Relaxed structures from a DFT study of Cl2 adsorbed on Si(100)-(2×1), with one F on each dimer atom

They can include metastable forms and reference structures, such as a clean host or a free molecule. Learned potentials proposed many of the starting structures, and made any amorphous part.

A slab (Cl2F8H16Si56), relaxed in r2SCAN+rVV10 with the first 32 atoms held:
82
Lattice="10.8715 0 0 0 10.8715 0 0 0 27" pbc="T T F"
H 0.805 0.805 5.004
H 6.24 0.804 5
H 1.912 1.912 5.004
H 7.35 1.914 5
H 3.523 3.523 5.004
H 8.957 3.522 5
H 4.63 4.63 5.004
H 10.068 4.632 5
H 0.804 6.24 5
H 6.241 6.241 5.004
H 7.348 7.348 5.004
H 1.914 7.35 5
H 3.522 8.957 5
H 8.959 8.959 5.004
H 4.632 10.068 5
H 10.066 10.066 5.004
Si 0 0 5.927
Si 5.436 0 5.927
Si 2.718 2.718 5.927
Si 8.154 2.718 5.927
Si 0 5.436 5.927
Si 5.436 5.436 5.927
Si 2.718 8.154 5.927
Si 8.154 8.154 5.927
Si 4.077 1.359 7.286
Si 9.513 1.359 7.286
Si 1.359 4.077 7.286
Si 6.795 4.077 7.286
Si 4.077 6.795 7.286
Si 9.513 6.795 7.286
Si 1.359 9.513 7.286
Si 6.795 9.513 7.286
Si 8.132 0.019 8.642
Si 5.455 2.697 8.642
Si 10.854 2.737 8.643
Si 8.173 5.418 8.643
Si 2.699 5.454 8.642
Si 0.018 8.135 8.643
Si 5.416 8.175 8.643
Si 2.739 10.852 8.643
Si 1.363 1.36 9.931
Si 4.076 4.073 9.93
Si 6.796 6.799 9.931
Si 9.509 9.512 9.93
Si 6.79 1.355 10.069
Si 9.514 4.079 10.066
Si 1.361 6.796 10.066
Si 4.079 9.515 10.072
Si 5.435 5.436 11.25
Si 2.723 2.715 11.266
Si 8.149 8.159 11.266
Si 0 10.87 11.251
Si 8.152 2.716 11.45
Si 5.435 -0.001 11.473
Si 0.003 5.439 11.457
Si 2.719 8.155 11.459
Si 9.567 1.305 12.713
Si 4.022 1.412 12.747
Si 1.415 4.026 12.726
Si 6.74 4.131 12.713
Si 4.134 6.737 12.722
Si 9.461 6.852 12.726
Si 6.847 9.458 12.749
Si 1.302 9.569 12.723
Si 2.196 0.508 13.931
Si 0.492 2.223 13.921
Si 4.94 3.229 13.93
Si 3.222 4.936 13.931
Si 7.658 5.928 13.921
Si 5.943 7.631 13.932
Si 10.371 8.658 13.931
Si 8.664 10.377 13.93
F 2.53 0.121 15.448
F 0.097 2.609 15.424
F 5.359 2.866 15.434
F 2.833 5.329 15.433
F 8.044 5.532 15.424
F 5.553 7.96 15.449
F 10.763 8.27 15.434
F 8.302 10.797 15.434
Cl 5.471 0.003 16.81
Cl 4.242 9.687 17.828

A slab (Cl2F8H16Si56), relaxed in r2SCAN+rVV10 with the first 32 atoms held:
82
Lattice="10.8715 0 0 0 10.8715 0 0 0 27" pbc="T T F"
H 0.805 0.805 5.004
H 6.24 0.804 5
H 1.912 1.912 5.004
H 7.35 1.914 5
H 3.523 3.523 5.004
H 8.957 3.522 5
H 4.63 4.63 5.004
H 10.068 4.632 5
H 0.804 6.24 5
H 6.241 6.241 5.004
H 7.348 7.348 5.004
H 1.914 7.35 5
H 3.522 8.957 5
H 8.959 8.959 5.004
H 4.632 10.068 5
H 10.066 10.066 5.004
Si 0 0 5.927
Si 5.436 0 5.927
Si 2.718 2.718 5.927
Si 8.154 2.718 5.927
Si 0 5.436 5.927
Si 5.436 5.436 5.927
Si 2.718 8.154 5.927
Si 8.154 8.154 5.927
Si 4.077 1.359 7.286
Si 9.513 1.359 7.286
Si 1.359 4.077 7.286
Si 6.795 4.077 7.286
Si 4.077 6.795 7.286
Si 9.513 6.795 7.286
Si 1.359 9.513 7.286
Si 6.795 9.513 7.286
Si 8.134 0.02 8.644
Si 5.457 2.698 8.642
Si 10.852 2.736 8.643
Si 8.174 5.414 8.642
Si 2.699 5.456 8.643
Si 0.019 8.136 8.643
Si 5.417 8.174 8.642
Si 2.736 10.853 8.643
Si 1.356 1.358 9.934
Si 4.079 4.077 9.929
Si 6.795 6.793 9.927
Si 9.514 9.515 9.933
Si 6.796 1.361 10.07
Si 9.511 4.072 10.069
Si 1.359 6.796 10.066
Si 4.078 9.515 10.066
Si 10.865 0.006 11.269
Si 2.722 2.716 11.255
Si 5.437 5.436 11.257
Si 8.155 8.149 11.252
Si 5.437 0.002 11.459
Si 8.155 2.715 11.469
Si 10.87 5.434 11.453
Si 2.719 8.157 11.455
Si 4.023 1.415 12.73
Si 1.415 4.021 12.715
Si 6.741 4.135 12.73
Si 4.131 6.743 12.722
Si 9.458 6.845 12.722
Si 6.851 9.453 12.718
Si 1.308 9.57 12.726
Si 9.562 1.303 12.754
Si 2.215 0.505 13.933
Si 0.509 2.223 13.932
Si 4.925 3.233 13.923
Si 3.213 4.94 13.921
Si 7.649 5.945 13.93
Si 5.936 7.654 13.925
Si 10.379 8.645 13.922
Si 8.659 10.343 13.933
F 2.604 0.116 15.438
F 0.151 2.644 15.434
F 5.302 2.87 15.441
F 2.825 5.326 15.426
F 8.032 5.571 15.439
F 5.545 8.046 15.428
F 10.766 8.255 15.426
F 8.262 10.654 15.451
Cl 7.851 2.554 16.87
Cl 9.277 1.67 17.942

A slab (Cl2F8H16Si56), relaxed in r2SCAN+rVV10 with the first 32 atoms held:
82
Lattice="10.8715 0 0 0 10.8715 0 0 0 27" pbc="T T F"
H 0.805 0.805 5.004
H 6.24 0.804 5
H 1.912 1.912 5.004
H 7.35 1.914 5
H 3.523 3.523 5.004
H 8.957 3.522 5
H 4.63 4.63 5.004
H 10.068 4.632 5
H 0.804 6.24 5
H 6.241 6.241 5.004
H 7.348 7.348 5.004
H 1.914 7.35 5
H 3.522 8.957 5
H 8.959 8.959 5.004
H 4.632 10.068 5
H 10.066 10.066 5.004
Si 0 0 5.927
Si 5.436 0 5.927
Si 2.718 2.718 5.927
Si 8.154 2.718 5.927
Si 0 5.436 5.927
Si 5.436 5.436 5.927
Si 2.718 8.154 5.927
Si 8.154 8.154 5.927
Si 4.077 1.359 7.286
Si 9.513 1.359 7.286
Si 1.359 4.077 7.286
Si 6.795 4.077 7.286
Si 4.077 6.795 7.286
Si 9.513 6.795 7.286
Si 1.359 9.513 7.286
Si 6.795 9.513 7.286
Si 8.135 0.018 8.64
Si 5.454 2.701 8.642
Si 10.854 2.736 8.64
Si 8.171 5.418 8.642
Si 2.699 5.46 8.644
Si 0.025 8.135 8.644
Si 5.412 8.173 8.644
Si 2.737 10.847 8.644
Si 1.358 1.355 9.928
Si 4.077 4.082 9.932
Si 6.789 6.795 9.933
Si 9.517 9.514 9.928
Si 6.79 1.354 10.061
Si 9.518 4.082 10.061
Si 1.372 6.806 10.076
Si 4.066 9.5 10.076
Si 2.718 2.716 11.249
Si 8.156 8.154 11.249
Si 5.431 5.441 11.271
Si 0.004 10.868 11.261
Si 8.155 2.717 11.437
Si 0.011 5.444 11.449
Si 5.428 10.861 11.449
Si 2.718 8.154 11.506
Si 9.56 1.312 12.709
Si 4.017 1.403 12.713
Si 1.42 4.028 12.712
Si 6.75 4.122 12.711
Si 9.469 6.855 12.713
Si 6.844 9.452 12.713
Si 4.143 6.729 12.788
Si 1.291 9.582 12.768
Si 2.196 0.547 13.937
Si 0.481 2.242 13.911
Si 4.959 3.188 13.911
Si 3.238 4.875 13.944
Si 7.685 5.912 13.91
Si 5.998 7.633 13.944
Si 10.325 8.675 13.937
Si 8.63 10.39 13.911
Cl 2.763 8.113 15.31
F 0.085 2.637 15.412
F 5.354 2.793 15.412
F 8.08 5.518 15.412
F 8.236 10.786 15.412
F 2.572 0.276 15.471
F 2.86 5.108 15.483
F 5.766 8.011 15.484
F 10.598 8.298 15.47
Cl 2.521 8.356 17.276

A slab (Cl2F8H16Si56), relaxed in r2SCAN+rVV10 with the first 32 atoms held:
82
Lattice="10.8715 0 0 0 10.8715 0 0 0 27" pbc="T T F"
H 0.805 0.805 5.004
H 6.24 0.804 5
H 1.912 1.912 5.004
H 7.35 1.914 5
H 3.523 3.523 5.004
H 8.957 3.522 5
H 4.63 4.63 5.004
H 10.068 4.632 5
H 0.804 6.24 5
H 6.241 6.241 5.004
H 7.348 7.348 5.004
H 1.914 7.35 5
H 3.522 8.957 5
H 8.959 8.959 5.004
H 4.632 10.068 5
H 10.066 10.066 5.004
Si 0 0 5.927
Si 5.436 0 5.927
Si 2.718 2.718 5.927
Si 8.154 2.718 5.927
Si 0 5.436 5.927
Si 5.436 5.436 5.927
Si 2.718 8.154 5.927
Si 8.154 8.154 5.927
Si 4.077 1.359 7.286
Si 9.513 1.359 7.286
Si 1.359 4.077 7.286
Si 6.795 4.077 7.286
Si 4.077 6.795 7.286
Si 9.513 6.795 7.286
Si 1.359 9.513 7.286
Si 6.795 9.513 7.286
Si 8.134 0.02 8.647
Si 5.459 2.695 8.646
Si 10.866 2.733 8.639
Si 8.159 5.421 8.639
Si 2.695 5.459 8.646
Si 0.02 8.134 8.647
Si 5.421 8.159 8.639
Si 2.733 10.867 8.639
Si 4.077 4.077 9.928
Si 9.513 9.513 9.934
Si 1.381 1.381 9.957
Si 9.513 4.077 10.029
Si 6.773 6.773 9.957
Si 4.077 9.513 10.029
Si 6.794 1.36 10.078
Si 1.36 6.794 10.078
Si 0.011 0.012 11.252
Si 2.751 2.751 11.304
Si 5.404 5.403 11.304
Si 8.142 8.143 11.252
Si 8.181 2.733 11.438
Si 10.844 5.421 11.438
Si 2.733 8.181 11.438
Si 5.421 10.844 11.438
Si 9.57 1.299 12.717
Si 4.009 1.373 12.733
Si 1.373 4.009 12.734
Si 6.781 4.145 12.733
Si 4.146 6.781 12.733
Si 9.454 6.856 12.716
Si 6.855 9.456 12.717
Si 1.298 9.571 12.716
Si 10.356 8.67 13.908
Si 8.669 10.357 13.91
Si 2.199 0.483 13.953
Si 0.484 2.198 13.953
Si 5.637 2.517 13.988
Si 2.514 5.641 13.988
Si 7.671 5.955 13.953
Si 5.956 7.671 13.953
F 1.377 6.777 14.134
F 6.772 1.382 14.155
F 2.601 0.088 15.452
F 0.089 2.6 15.453
F 8.066 5.554 15.452
F 5.554 8.066 15.452
F 10.649 8.377 15.454
F 8.377 10.648 15.456
Cl 5.199 2.953 15.921
Cl 2.931 5.225 15.93
